Relaxed structures: P-3m1 CaI2(0001) on P-3m1 Ba5Nb4O15(0001)

7 cells of CaI2(0001) on 4 of Ba5Nb4O15(0001), with [1-540] along [11-20]; the film is strained by −2.2% and −2.2% in the plane and +1.9% along its normal. The learned potential PET-MAD placed the film on the substrate, for up to three pairs of terminations. DFT then relaxed up to 6 Å on each side of the interface, with the rest of the substrate held and the rest of the film rigid, and the same atoms of each slab alone.

The interface (40 Ba, 21 Ca, 42 I, 32 Nb and 120 O atoms), relaxed in r2SCAN+rVV10:
255
Lattice="11.578 0 0 -5.789 10.0268 0 0 0 56" pbc="T T F"
Ba 0.001 3.347 6.684
Ba 5.79 3.347 6.684
Ba -2.893 8.36 6.684
Ba 2.896 8.36 6.684
O 1.411 0.825 6.939
O 4.366 0.81 6.943
O 7.2 0.825 6.939
O 10.155 0.81 6.943
O 2.9 3.378 6.944
O 8.689 3.378 6.944
O -1.483 5.839 6.939
O 1.471 5.823 6.943
O 4.306 5.839 6.939
O 7.26 5.823 6.943
O 0.005 8.391 6.944
O 5.794 8.391 6.944
Nb 0 0.001 7.758
Nb 5.789 0.001 7.758
Nb -2.895 5.015 7.758
Nb 2.894 5.015 7.758
Ba 2.894 1.672 8.999
Ba 8.683 1.672 8.999
Ba -0.001 6.685 8.999
Ba 5.788 6.685 8.999
O -0.001 1.716 9.252
O 5.788 1.716 9.252
O -1.408 4.158 9.251
O 1.411 4.155 9.254
O 4.381 4.158 9.251
O 7.2 4.155 9.254
O -2.896 6.729 9.252
O 2.893 6.729 9.252
O -4.302 9.171 9.251
O -1.484 9.168 9.254
O 1.487 9.171 9.251
O 4.305 9.168 9.254
Nb 0 3.344 10.298
Nb 5.789 3.344 10.298
Nb -2.894 8.357 10.298
Nb 2.895 8.357 10.298
Ba 0 0 11.529
O 2.895 0 11.529
Ba 5.789 0 11.529
O 8.684 0 11.529
O -1.447 2.507 11.529
O 1.447 2.507 11.529
O 4.342 2.507 11.529
O 7.236 2.507 11.529
Ba -2.894 5.013 11.529
O 0 5.013 11.529
Ba 2.895 5.013 11.529
O 5.789 5.013 11.529
O -4.342 7.52 11.529
O -1.447 7.52 11.529
O 1.447 7.52 11.529
O 4.342 7.52 11.529
Nb 2.895 1.671 12.768
Nb 8.684 1.671 12.768
Nb 0 6.685 12.768
Nb 5.789 6.685 12.768
O 1.469 0.848 13.791
O 4.32 0.848 13.791
O 7.258 0.848 13.791
O 10.109 0.848 13.791
O 2.894 3.317 13.791
O 8.684 3.317 13.791
O -1.426 5.861 13.791
O 1.426 5.861 13.791
O 4.363 5.861 13.791
O 7.215 5.861 13.791
O 0 8.331 13.791
O 5.789 8.331 13.791
Ba 0 3.342 13.986
Ba 5.789 3.342 13.986
Ba -2.894 8.356 13.986
Ba 2.895 8.356 13.986
Nb 0 0 15.263
Nb 5.789 0 15.263
Nb -2.894 5.013 15.263
Nb 2.895 5.013 15.263
O 0 1.647 16.09
O 5.789 1.647 16.09
O -1.468 4.19 16.09
O 1.469 4.19 16.09
O 4.321 4.19 16.09
O 7.258 4.19 16.09
O -2.894 6.66 16.09
O 2.895 6.66 16.09
O -4.363 9.204 16.09
O -1.426 9.204 16.09
O 1.426 9.204 16.09
O 4.363 9.204 16.09
Ba 2.895 1.671 16.568
Ba 8.684 1.671 16.568
Ba 0 6.685 16.568
Ba 5.789 6.685 16.568
Ba 0 3.342 18.244
Ba 5.789 3.342 18.244
Ba -2.894 8.356 18.244
Ba 2.895 8.356 18.244
O 1.426 0.823 18.722
O 4.363 0.823 18.722
O 7.215 0.823 18.722
O 10.152 0.823 18.722
O 2.895 3.367 18.722
O 8.684 3.367 18.722
O -1.468 5.837 18.722
O 1.469 5.837 18.722
O 4.321 5.837 18.722
O 7.258 5.837 18.722
O 0 8.38 18.722
O 5.789 8.38 18.722
Nb 0 0 19.549
Nb 5.789 0 19.549
Nb -2.894 5.013 19.549
Nb 2.895 5.013 19.549
Ba 2.895 1.671 20.826
Ba 8.684 1.671 20.826
Ba 0 6.685 20.826
Ba 5.789 6.685 20.826
O 0 1.696 21.02
O 5.789 1.696 21.02
O -1.426 4.165 21.02
O 1.426 4.165 21.02
O 4.363 4.165 21.02
O 7.215 4.165 21.02
O -2.894 6.709 21.02
O 2.895 6.709 21.02
O -4.32 9.179 21.02
O -1.469 9.179 21.02
O 1.469 9.179 21.02
O 4.32 9.179 21.02
Nb 0 3.342 22.044
Nb 5.789 3.342 22.044
Nb -2.894 8.356 22.044
Nb 2.895 8.356 22.044
Ba 0 0 23.282
O 2.895 0 23.282
Ba 5.789 0 23.282
O 8.684 0 23.282
O -1.447 2.507 23.282
O 1.447 2.507 23.282
O 4.342 2.507 23.282
O 7.236 2.507 23.282
Ba -2.894 5.013 23.282
O 0 5.013 23.282
Ba 2.895 5.013 23.282
O 5.789 5.013 23.282
O -4.342 7.52 23.282
O -1.447 7.52 23.282
O 1.447 7.52 23.282
O 4.342 7.52 23.282
Nb 2.898 1.669 24.504
Nb 8.684 1.671 24.512
Nb -0.003 6.683 24.504
Nb 5.789 6.688 24.504
O 1.508 0.819 25.569
O 7.298 0.809 25.559
O 4.331 0.897 25.553
O 10.124 0.901 25.558
O 2.854 3.302 25.557
O 8.631 3.302 25.559
O -1.39 5.828 25.553
O 4.397 5.834 25.557
O 1.432 5.905 25.558
O 7.22 5.909 25.569
O -0.045 8.312 25.568
O 5.742 8.316 25.553
Ba -0.002 3.336 25.799
Ba 5.796 3.343 25.8
Ba -2.895 8.356 25.815
Ba 2.89 8.361 25.8
Nb 2.895 5.013 27.034
Nb 0.001 0.005 27.052
Nb 8.679 5.014 27.051
Nb 0.003 10.022 27.052
O 0.158 1.623 27.893
O 5.959 1.636 27.853
O -1.56 4.052 27.852
O 4.235 4.078 27.866
O 1.416 4.32 27.866
O 7.2 4.339 27.893
O -2.708 6.638 27.872
O 3.035 6.64 27.866
O -4.477 9.052 27.872
O 1.324 9.075 27.893
O -1.502 9.379 27.872
O 4.287 9.355 27.853
Ba 2.91 1.698 28.092
Ba 0.015 6.654 28.092
Ba 5.758 6.686 28.092
Ba 8.684 1.673 28.15
I 6.194 2.158 31.345
I -1.228 3.58 31.346
I 3.713 9.296 31.346
I 2.893 5.011 31.352
I 2.061 0.653 31.475
I 7.084 6.47 31.476
I -0.465 7.911 31.476
Ca -0.449 1.195 33.191
Ca 3.734 2.646 33.203
Ca 7.869 4.025 33.192
Ca 0.424 5.466 33.204
Ca 4.521 6.922 33.204
Ca 1.259 9.814 33.192
Ca -2.896 8.354 33.354
I 8.682 1.669 35.041
I 1.242 3.085 35.021
I 5.387 4.544 35.022
I 2.051 7.405 35.022
I 4.585 0.276 35.057
I -2.054 5.914 35.057
I 6.148 8.844 35.057
I 2.069 0.716 38.491
I 6.204 2.148 38.491
I -1.239 3.581 38.491
I 2.896 5.013 38.491
I 7.031 6.446 38.491
I -0.412 7.878 38.491
I 3.723 9.31 38.491
Ca -0.412 1.193 40.315
Ca 3.723 2.625 40.315
Ca 7.858 4.058 40.315
Ca 0.415 5.49 40.315
Ca 4.55 6.922 40.315
Ca -2.893 8.355 40.315
Ca 1.242 9.787 40.315
I 4.55 0.239 42.138
I 8.685 1.671 42.138
I 1.242 3.103 42.138
I 5.377 4.536 42.138
I -2.066 5.968 42.138
I 2.069 7.401 42.138
I 6.204 8.833 42.138
I 2.07 0.717 45.587
I 6.205 2.15 45.587
I -1.238 3.582 45.587
I 2.897 5.014 45.587
I 7.032 6.447 45.587
I -0.411 7.879 45.587
I 3.724 9.312 45.587
Ca -0.413 1.189 47.409
Ca 3.722 2.621 47.409
Ca 7.857 4.054 47.409
Ca 0.414 5.486 47.409
Ca 4.549 6.918 47.409
Ca -2.894 8.351 47.409
Ca 1.241 9.783 47.409
I 4.55 0.237 49.22
I 8.685 1.669 49.22
I 1.242 3.102 49.22
I 5.377 4.534 49.22
I -2.066 5.967 49.22
I 2.069 7.399 49.22
I 6.204 8.831 49.22

The strained slab of P-3m1 CaI2(0001) alone (21 Ca and 42 I atoms), relaxed in r2SCAN+rVV10:
63
Lattice="11.578 0 0 -5.789 10.0268 0 0 0 32" pbc="T T F"
I 2.067 0.722 7.084
I 6.204 2.154 7.091
I -1.238 3.586 7.089
I 2.894 5.017 7.084
I 7.031 6.446 7.091
I -0.415 7.884 7.088
I 3.72 9.313 7.086
Ca -0.411 1.195 8.899
Ca 3.722 2.628 8.898
Ca 7.859 4.061 8.907
Ca 0.417 5.495 8.9
Ca 4.549 6.924 8.899
Ca -2.893 8.36 8.898
Ca 1.241 9.789 8.903
I 4.55 0.242 10.719
I 8.685 1.673 10.719
I 1.242 3.107 10.716
I 5.373 4.538 10.719
I -2.064 5.973 10.717
I 2.071 7.402 10.718
I 6.205 8.832 10.716
I 2.071 0.722 14.188
I 6.205 2.154 14.188
I -1.237 3.587 14.188
I 2.898 5.019 14.188
I 7.033 6.452 14.188
I -0.41 7.884 14.188
I 3.725 9.316 14.188
Ca -0.41 1.199 16.012
Ca 3.725 2.631 16.012
Ca 7.86 4.064 16.012
Ca 0.417 5.496 16.012
Ca 4.552 6.928 16.012
Ca -2.891 8.361 16.012
Ca 1.244 9.793 16.012
I 4.552 0.245 17.834
I 8.687 1.677 17.834
I 1.244 3.109 17.834
I 5.379 4.542 17.834
I -2.064 5.974 17.834
I 2.071 7.407 17.834
I 6.206 8.839 17.834
I 2.072 0.723 21.284
I 6.207 2.156 21.284
I -1.236 3.588 21.284
I 2.899 5.02 21.284
I 7.034 6.453 21.284
I -0.409 7.885 21.284
I 3.726 9.318 21.284
Ca -0.411 1.195 23.105
Ca 3.724 2.627 23.105
Ca 7.859 4.06 23.105
Ca 0.416 5.492 23.105
Ca 4.551 6.924 23.105
Ca -2.892 8.357 23.105
Ca 1.243 9.789 23.105
I 4.552 0.243 24.916
I 8.687 1.675 24.916
I 1.244 3.108 24.916
I 5.379 4.54 24.916
I -2.064 5.973 24.916
I 2.071 7.405 24.916
I 6.206 8.837 24.916
